Relaxed structures: C2/c Ba2ZnO3(010) on Imma Zn2SnO4(001) [spinel (100)]

1 cell of Ba2ZnO3(010) on 2 of Zn2SnO4(001), with [100] along [100]; the film is strained by +5.0% and −2.2% in the plane and −0.5% along its normal. The learned potential PET-MAD placed the film on the substrate, for up to three pairs of terminations. DFT then relaxed up to 6 Å on each side of the interface, with the rest of the substrate held and the rest of the film rigid, and the same atoms of each slab alone.

The interface (32 Ba, 144 O, 24 Sn and 64 Zn atoms), relaxed in r2SCAN+rVV10:
264
Lattice="5.9844 0 0 0 12.4719 0 0 0 60.48" pbc="T T F"
O 4.644 4.676 6.748
O 4.644 10.912 6.748
O 1.316 1.557 6.814
O 4.663 1.557 6.813
O 1.336 4.676 6.752
O 1.316 7.793 6.814
O 4.663 7.793 6.813
O 1.336 10.912 6.752
Sn 5.982 3.121 6.961
Sn 5.983 6.23 6.96
Sn 5.982 9.357 6.961
Sn 5.983 12.466 6.96
Zn 2.992 4.674 7.929
Zn 2.992 10.91 7.929
O 5.979 0.104 8.967
Zn 1.52 1.557 8.96
Zn 4.455 1.558 8.955
O 5.981 3.012 8.967
O 5.979 6.34 8.967
Zn 1.52 7.793 8.96
Zn 4.455 7.794 8.955
O 5.981 9.248 8.967
O 2.989 0.082 9.082
O 2.988 3.032 9.083
O 2.989 6.318 9.082
O 2.988 9.268 9.083
Zn -0.001 4.676 9.993
Zn -0.001 10.912 9.993
Sn 2.992 -0.001 11.133
O 1.601 1.558 11.127
O 4.383 1.558 11.129
Sn 2.993 3.117 11.133
Sn 2.992 6.235 11.133
O 1.601 7.794 11.127
O 4.383 7.794 11.129
Sn 2.993 9.353 11.133
O 1.602 4.675 11.173
O 4.38 4.677 11.173
O 1.602 10.911 11.173
O 4.38 10.912 11.173
Zn 0 1.559 12.357
Zn 0 7.795 12.357
O 2.992 3.224 13.173
O 2.992 6.13 13.173
O 2.992 9.46 13.173
O 2.992 12.366 13.173
Zn 1.496 4.677 13.3
Zn 4.488 4.677 13.3
Zn 1.496 10.913 13.3
Zn 4.488 10.913 13.3
O 0 3.224 13.427
O 0 6.13 13.427
O 0 9.46 13.427
O 0 12.366 13.427
Zn 2.992 1.559 14.243
Zn 2.992 7.795 14.243
Sn 0 0 15.465
O 1.399 1.559 15.47
O 4.585 1.559 15.47
Sn 0 3.118 15.465
O 1.399 4.677 15.459
O 4.585 4.677 15.459
Sn 0 6.236 15.465
O 1.399 7.795 15.47
O 4.585 7.795 15.47
Sn 0 9.354 15.465
O 1.399 10.913 15.459
O 4.585 10.913 15.459
Zn 2.992 4.677 16.686
Zn 2.992 10.913 16.686
O 0 0.106 17.503
O 0 3.013 17.503
O 0 6.341 17.503
O 0 9.248 17.503
Zn 1.496 1.559 17.63
Zn 4.488 1.559 17.63
Zn 1.496 7.795 17.63
Zn 4.488 7.795 17.63
O 2.992 0.106 17.756
O 2.992 3.013 17.756
O 2.992 6.341 17.756
O 2.992 9.248 17.756
Zn 0 4.677 18.573
Zn 0 10.913 18.573
Sn 2.992 0 19.794
O 1.593 1.559 19.789
O 4.391 1.559 19.789
Sn 2.992 3.118 19.794
O 1.593 4.677 19.8
O 4.391 4.677 19.8
Sn 2.992 6.236 19.794
O 1.593 7.795 19.789
O 4.391 7.795 19.789
Sn 2.992 9.354 19.794
O 1.593 10.913 19.8
O 4.391 10.913 19.8
Zn 0 1.559 21.016
Zn 0 7.795 21.016
O 2.992 3.224 21.832
O 2.992 6.13 21.832
O 2.992 9.46 21.832
O 2.992 12.366 21.832
Zn 1.496 4.677 21.959
Zn 4.488 4.677 21.959
Zn 1.496 10.913 21.959
Zn 4.488 10.913 21.959
O 0 3.224 22.086
O 0 6.13 22.086
O 0 9.46 22.086
O 0 12.366 22.086
Zn 2.992 1.559 22.902
Zn 2.992 7.795 22.902
Sn 0 0 24.124
O 1.399 1.559 24.13
O 4.585 1.559 24.13
Sn 0 3.118 24.124
O 1.399 4.677 24.118
O 4.585 4.677 24.118
Sn 0 6.236 24.124
O 1.399 7.795 24.13
O 4.585 7.795 24.13
Sn 0 9.354 24.124
O 1.399 10.913 24.118
O 4.585 10.913 24.118
Zn 2.992 4.677 25.346
Zn 2.992 10.913 25.346
O 0.006 0.127 26.146
O 0.004 2.961 26.144
O 0.005 6.383 26.139
O 0.004 9.251 26.146
Zn 1.55 1.491 26.322
Zn 1.547 7.823 26.252
Zn 4.457 7.835 26.276
Zn 4.462 1.528 26.353
O 3.002 6.32 26.39
O 2.972 2.999 26.459
O 2.994 9.305 26.468
O 3.021 0.047 26.56
Zn 0.04 4.671 26.996
Zn 5.975 10.936 27.109
O 4.406 4.636 28.311
O 1.644 7.777 28.314
O 1.529 4.663 28.399
Sn 3.009 6.209 28.43
O 4.36 7.796 28.35
O 1.602 1.508 28.483
O 4.399 1.564 28.51
Sn 2.945 3.104 28.519
Sn 2.958 9.416 28.53
O 4.463 10.92 28.512
O 1.522 10.962 28.488
Sn 3.037 12.463 28.696
Zn 0.058 7.507 29.343
Zn 0.095 1.284 29.739
Zn 5.734 4.308 29.694
Zn 0.029 10.69 29.907
O 3.143 6.365 30.431
O 2.853 3.348 30.515
O 2.785 9.489 30.506
O 0.177 5.981 30.567
O 5.747 8.967 30.625
O 3.158 0.227 30.734
O 5.724 2.833 30.861
Zn 1.845 4.957 31.03
Zn 4.045 8.108 31.006
O 0.187 12.257 30.995
Zn 3.949 1.959 31.487
Zn 1.845 11.731 31.921
Ba 1.328 7.87 32.339
Ba 4.538 5.204 32.517
O 1.837 4.966 32.922
O 3.93 7.901 32.888
Ba 4.605 10.723 32.961
Ba 1.082 2.334 33.177
O 1.258 10.281 33.23
O 4.222 2.677 33.309
O 2.666 0.173 33.623
Zn 4.055 1.217 34.592
O 5.692 0.16 34.681
Zn 1.38 5.357 34.74
Zn 1.38 11.592 34.688
O 5.725 6.392 34.79
Zn 4.148 7.551 34.752
O 0.991 3.677 35.68
O 2.751 6.443 35.727
O 4.505 9.168 35.741
Ba 4.294 4.182 35.811
Ba 1.126 8.62 35.811
O 3.753 1.672 36.504
O 1.645 11.142 36.555
Ba 1.119 1.388 36.891
Ba 4.313 11.437 36.877
Ba 1.311 5.184 37.916
Ba 4.118 7.631 37.916
O 4.658 4.958 38.292
O 0.764 7.857 38.293
Ba 4.119 2.346 39.073
O 1.375 2.819 39.121
O 4.051 9.996 39.125
Ba 1.312 10.467 39.073
O 5.706 0.169 39.23
Zn 4.348 5.338 40.207
O 2.712 6.41 40.209
Zn 1.076 7.477 40.208
O 2.713 0.174 40.269
Zn 1.077 1.243 40.27
Zn 4.348 11.572 40.272
O 5.706 6.404 41.25
O 4.048 3.762 41.355
Ba 1.311 4.23 41.407
Ba 4.117 8.581 41.407
O 1.377 9.054 41.357
O 0.764 1.619 42.186
O 4.659 11.197 42.188
Ba 4.118 1.394 42.563
Ba 1.31 11.422 42.564
Ba 4.303 5.184 43.553
Ba 1.125 7.631 43.553
O 1.666 4.958 43.929
O 3.756 7.857 43.929
Ba 1.127 2.346 44.71
Ba 4.304 10.467 44.71
O 4.367 2.819 44.758
O 1.059 9.996 44.762
O 2.714 0.169 44.867
Zn 1.355 5.338 45.844
O 5.705 6.41 45.846
Zn 4.068 7.477 45.845
O 5.706 0.174 45.906
Zn 4.069 1.243 45.907
Zn 1.356 11.572 45.909
O 2.714 6.404 46.887
O 1.056 3.762 46.992
Ba 4.303 4.23 47.044
Ba 1.125 8.581 47.044
O 4.369 9.054 46.994
O 3.757 1.619 47.823
O 1.667 11.197 47.824
Ba 1.126 1.394 48.2
Ba 4.302 11.422 48.201
Ba 1.273 5.236 49.242
Ba 4.16 7.58 49.244
O 4.555 4.888 49.555
O 0.86 7.924 49.555
Ba 4.107 2.374 50.291
Ba 1.324 10.438 50.292
O 5.705 0.17 50.487
O 1.311 2.899 50.482
O 4.108 9.916 50.484
Zn 1.075 1.263 51.525
Zn 4.283 5.259 51.535
O 2.711 6.408 51.514
Zn 1.138 7.554 51.538
Zn 4.353 11.55 51.526
O 2.714 0.171 51.605
O 5.703 6.406 52.194
O 3.968 3.626 52.585
O 1.452 9.188 52.587
Ba 1.276 4.258 52.765
Ba 4.145 8.548 52.766
O 0.682 1.568 53.426
O 4.745 11.245 53.426
Ba 4.2 1.428 53.734
Ba 1.232 11.384 53.738

The strained slab of C2/c Ba2ZnO3(010) alone (32 Ba, 48 O and 16 Zn atoms), relaxed in r2SCAN+rVV10:
96
Lattice="5.9844 0 0 0 12.4719 0 0 0 34.56" pbc="T T F"
Ba 4.227 5.142 6.636
Ba 1.209 7.645 6.636
O 1.744 4.989 6.896
O 3.693 7.797 6.896
Ba 1.155 2.305 7.613
Ba 4.282 10.484 7.616
O 4.476 2.927 7.748
O 0.961 9.86 7.748
O 2.716 0.16 8.096
O 5.714 6.396 8.703
Zn 4.127 1.298 8.806
Zn 1.364 5.296 8.803
Zn 4.078 7.493 8.803
Zn 1.308 11.49 8.805
O 5.707 0.155 8.879
O 2.721 6.393 9.821
O 1.112 3.671 9.865
O 4.325 9.118 9.866
Ba 4.319 4.186 10.043
Ba 1.125 8.603 10.043
O 3.834 1.677 10.786
O 1.605 11.111 10.785
Ba 1.162 1.318 11.114
Ba 4.283 11.47 11.117
Ba 1.319 5.171 12.14
Ba 4.126 7.618 12.14
O 4.666 4.945 12.517
O 0.772 7.843 12.517
Ba 4.127 2.332 13.297
O 1.383 2.805 13.346
O 4.059 9.983 13.35
Ba 1.32 10.454 13.297
O 5.714 0.155 13.454
Zn 4.356 5.324 14.431
O 2.72 6.397 14.434
Zn 1.084 7.463 14.432
O 2.721 0.161 14.493
Zn 1.085 1.229 14.494
Zn 4.356 11.559 14.497
O 5.714 6.391 15.474
O 4.056 3.749 15.58
Ba 1.319 4.217 15.632
Ba 4.125 8.567 15.632
O 1.385 9.04 15.581
O 0.772 1.606 16.411
O 4.667 11.183 16.412
Ba 4.126 1.38 16.787
Ba 1.318 11.408 16.788
Ba 4.311 5.171 17.777
Ba 1.133 7.618 17.777
O 1.674 4.945 18.154
O 3.764 7.843 18.154
Ba 1.135 2.332 18.934
Ba 4.312 10.454 18.934
O 4.375 2.805 18.983
O 1.067 9.983 18.986
O 2.722 0.155 19.091
O 5.714 0.161 20.13
Zn 4.077 1.229 20.131
Zn 1.363 5.324 20.068
O 5.713 6.397 20.071
Zn 4.076 7.463 20.069
Zn 1.364 11.559 20.134
O 2.722 6.391 21.111
O 1.064 3.749 21.217
O 4.377 9.04 21.218
Ba 4.311 4.217 21.269
Ba 1.133 8.567 21.268
O 3.765 1.606 22.048
O 1.675 11.183 22.049
Ba 1.134 1.38 22.424
Ba 4.31 11.408 22.425
Ba 1.281 5.222 23.467
Ba 4.168 7.567 23.468
O 4.563 4.875 23.779
O 0.868 7.91 23.78
Ba 4.115 2.36 24.515
Ba 1.332 10.425 24.517
O 5.713 0.156 24.711
O 1.319 2.885 24.706
O 4.116 9.902 24.709
Zn 1.083 1.249 25.749
O 2.719 6.395 25.738
O 2.722 0.158 25.829
Zn 4.291 5.245 25.76
Zn 1.146 7.54 25.762
Zn 4.361 11.536 25.751
O 5.711 6.392 26.419
O 3.976 3.612 26.81
O 1.46 9.175 26.811
Ba 1.284 4.245 26.989
Ba 4.153 8.535 26.991
O 4.753 11.232 27.65
O 0.69 1.554 27.651
Ba 4.208 1.414 27.958
Ba 1.24 11.371 27.962

The interface (32 Ba, 144 O, 24 Sn and 64 Zn atoms), relaxed in r2SCAN+rVV10:
264
Lattice="5.9844 0 0 0 12.4719 0 0 0 60.48" pbc="T T F"
Zn 2.978 4.676 6.557
Zn 2.978 10.912 6.557
O 5.98 0.123 6.806
O 5.983 2.992 6.807
O 5.98 6.359 6.806
O 5.983 9.228 6.807
Zn 1.309 1.557 6.948
Zn 4.669 1.558 6.942
Zn 1.309 7.793 6.948
Zn 4.669 7.794 6.942
O 2.989 0.202 6.996
O 2.989 2.913 6.994
O 2.989 6.438 6.996
O 2.989 9.149 6.994
Zn 5.981 4.676 7.672
Zn 5.981 10.912 7.672
O 1.63 4.675 9.031
O 4.353 4.677 9.035
O 1.63 10.911 9.031
O 4.353 10.913 9.035
Sn 2.992 0.018 9.106
O 1.607 1.558 9.107
O 4.376 1.558 9.108
Sn 2.992 3.098 9.105
Sn 2.992 6.254 9.106
O 1.607 7.794 9.107
O 4.376 7.794 9.108
Sn 2.992 9.334 9.105
Zn 0.001 1.558 10.306
Zn 0.001 7.794 10.306
O 2.992 3.232 11.138
O 2.992 6.123 11.138
O 2.992 9.468 11.138
O 2.992 12.359 11.138
Zn 1.496 4.677 11.232
Zn 4.488 4.677 11.232
Zn 1.496 10.913 11.232
Zn 4.488 10.913 11.232
O 0 3.224 11.359
O 0 6.13 11.359
O 0 9.46 11.359
O 0 12.366 11.359
Zn 2.992 1.559 12.175
Zn 2.992 7.795 12.175
Sn 0 0 13.397
O 1.399 1.559 13.403
O 4.585 1.559 13.403
Sn 0 3.118 13.397
O 1.399 4.677 13.392
O 4.585 4.677 13.392
Sn 0 6.236 13.397
O 1.399 7.795 13.403
O 4.585 7.795 13.403
Sn 0 9.354 13.397
O 1.399 10.913 13.392
O 4.585 10.913 13.392
Zn 2.992 4.677 14.619
Zn 2.992 10.913 14.619
O 0 0.106 15.435
O 0 3.013 15.435
O 0 6.341 15.435
O 0 9.248 15.435
Zn 1.496 1.559 15.562
Zn 4.488 1.559 15.562
Zn 1.496 7.795 15.562
Zn 4.488 7.795 15.562
O 2.992 0.106 15.689
O 2.992 3.013 15.689
O 2.992 6.341 15.689
O 2.992 9.248 15.689
Zn 0 4.677 16.505
Zn 0 10.913 16.505
Sn 2.992 0 17.727
O 1.593 1.559 17.721
O 4.391 1.559 17.721
Sn 2.992 3.118 17.727
O 1.593 4.677 17.733
O 4.391 4.677 17.733
Sn 2.992 6.236 17.727
O 1.593 7.795 17.721
O 4.391 7.795 17.721
Sn 2.992 9.354 17.727
O 1.593 10.913 17.733
O 4.391 10.913 17.733
Zn 0 1.559 18.949
Zn 0 7.795 18.949
O 2.992 3.224 19.765
O 2.992 6.13 19.765
O 2.992 9.46 19.765
O 2.992 12.366 19.765
Zn 1.496 4.677 19.892
Zn 4.488 4.677 19.892
Zn 1.496 10.913 19.892
Zn 4.488 10.913 19.892
O 0 3.224 20.019
O 0 6.13 20.019
O 0 9.46 20.019
O 0 12.366 20.019
Zn 2.992 1.559 20.835
Zn 2.992 7.795 20.835
Sn 0 0 22.057
O 1.399 1.559 22.063
O 4.585 1.559 22.063
Sn 0 3.118 22.057
O 1.399 4.677 22.051
O 4.585 4.677 22.051
Sn 0 6.236 22.057
O 1.399 7.795 22.063
O 4.585 7.795 22.063
Sn 0 9.354 22.057
O 1.399 10.913 22.051
O 4.585 10.913 22.051
Zn 2.992 4.677 23.279
Zn 2.992 10.913 23.279
O 0 0.106 24.095
O 0 3.013 24.095
O 0 6.341 24.095
O 0 9.248 24.095
Zn 1.496 1.559 24.222
Zn 4.488 1.559 24.222
Zn 1.496 7.795 24.222
Zn 4.488 7.795 24.222
O 2.992 0.106 24.349
O 2.992 3.013 24.349
O 2.992 6.341 24.349
O 2.992 9.248 24.349
Zn 0 4.677 25.165
Zn 0 10.913 25.165
O 1.615 1.55 26.338
O 4.37 1.568 26.338
Sn 2.975 3.127 26.389
O 1.582 4.694 26.393
O 4.375 4.678 26.391
Sn 2.998 6.238 26.375
O 1.592 7.793 26.393
O 4.392 7.797 26.393
Sn 2.986 9.351 26.375
O 1.609 10.911 26.391
O 4.402 10.895 26.393
Sn 3.01 12.462 26.389
Zn 0 1.559 27.462
Zn 5.984 7.795 27.674
O 2.94 3.213 28.426
O 2.936 6.122 28.412
O 3.046 9.467 28.412
O 3.044 12.376 28.426
O 5.955 3.212 28.512
Zn 1.402 4.78 28.538
Zn 4.58 10.811 28.539
O 0.029 12.377 28.512
Zn 4.404 4.668 28.587
Zn 1.579 10.92 28.587
O 5.839 6.147 28.745
O 0.143 9.443 28.746
Zn 2.99 7.794 29.405
Zn 2.993 1.558 29.513
Sn 5.964 0.032 30.493
Sn 0.022 3.086 30.493
O 4.532 4.504 30.739
O 1.221 4.688 30.65
O 1.423 7.669 30.694
O 4.558 7.92 30.692
O 4.762 10.903 30.652
O 1.45 11.082 30.741
O 1.356 1.553 30.756
O 4.631 1.565 30.758
Sn 5.76 6.24 30.834
Sn 0.22 9.347 30.834
Ba 2.619 5.995 32.424
Ba 3.357 9.589 32.42
O 5.459 6.16 32.829
O 0.516 9.425 32.83
Ba 4.449 3.462 33.619
Ba 1.506 12.104 33.631
O 1.91 4.157 33.819
O 4.054 11.417 33.827
O 5.973 1.552 34.214
O 2.987 7.792 34.414
Zn 4.733 6.777 34.658
Zn 1.24 8.799 34.658
Zn 4.547 0.418 34.93
Zn 1.415 2.687 34.926
O 2.981 1.552 35.06
O 4.396 5.152 35.718
O 1.567 10.424 35.724
O 5.979 7.787 35.786
Ba 1.575 5.606 35.921
Ba 4.396 9.967 35.923
O 4.922 0.006 36.823
O 1.047 3.101 36.821
Ba 1.553 0.35 37.128
Ba 4.418 2.757 37.122
Ba 4.573 6.564 38.1
Ba 1.395 9.012 38.1
O 1.936 6.339 38.477
O 4.026 9.237 38.477
Ba 1.397 3.726 39.257
O 4.637 4.199 39.306
O 1.329 11.377 39.309
Ba 4.574 11.848 39.257
O 2.984 1.549 39.414
Zn 1.625 6.718 40.391
O 5.975 7.791 40.394
Zn 4.338 8.857 40.392
Zn 1.626 0.481 40.457
O 5.976 1.555 40.453
Zn 4.339 2.623 40.454
O 2.984 7.785 41.434
O 1.326 5.143 41.54
O 4.639 10.434 41.541
Ba 4.573 5.611 41.592
Ba 1.395 9.961 41.592
O 1.937 0.105 42.372
O 4.027 3 42.371
Ba 4.572 0.33 42.748
Ba 1.396 2.774 42.747
Ba 1.581 6.564 43.737
Ba 4.388 9.012 43.737
O 4.928 6.339 44.114
O 1.034 9.237 44.114
Ba 4.389 3.726 44.894
O 1.645 4.199 44.943
O 4.321 11.377 44.946
Ba 1.582 11.848 44.894
O 5.976 1.549 45.051
Zn 4.618 6.718 46.028
O 2.982 7.791 46.031
Zn 1.346 8.857 46.029
Zn 4.618 0.481 46.094
O 2.983 1.555 46.09
Zn 1.347 2.623 46.091
O 5.976 7.785 47.071
O 4.319 5.143 47.176
Ba 1.581 5.611 47.229
Ba 4.388 9.961 47.228
O 1.647 10.434 47.178
O 4.929 0.105 48.009
O 1.034 3 48.008
Ba 1.58 0.33 48.385
Ba 4.388 2.774 48.384
Ba 4.535 6.616 49.427
Ba 1.437 8.96 49.428
O 1.833 6.268 49.739
O 4.122 9.304 49.739
Ba 1.385 3.754 50.475
Ba 4.586 11.819 50.477
O 2.983 1.55 50.671
O 4.573 4.279 50.666
O 1.386 11.296 50.669
Zn 1.631 0.458 51.711
Zn 4.338 2.643 51.709
Zn 1.561 6.639 51.72
O 5.973 7.788 51.698
Zn 4.401 8.934 51.722
O 5.976 1.551 51.789
O 2.981 7.786 52.379
O 1.246 5.006 52.77
O 4.714 10.568 52.771
Ba 4.538 5.638 52.949
Ba 1.423 9.928 52.951
O 2.022 0.153 53.61
O 3.944 2.948 53.611
Ba 4.494 0.293 53.922
Ba 1.478 2.808 53.918
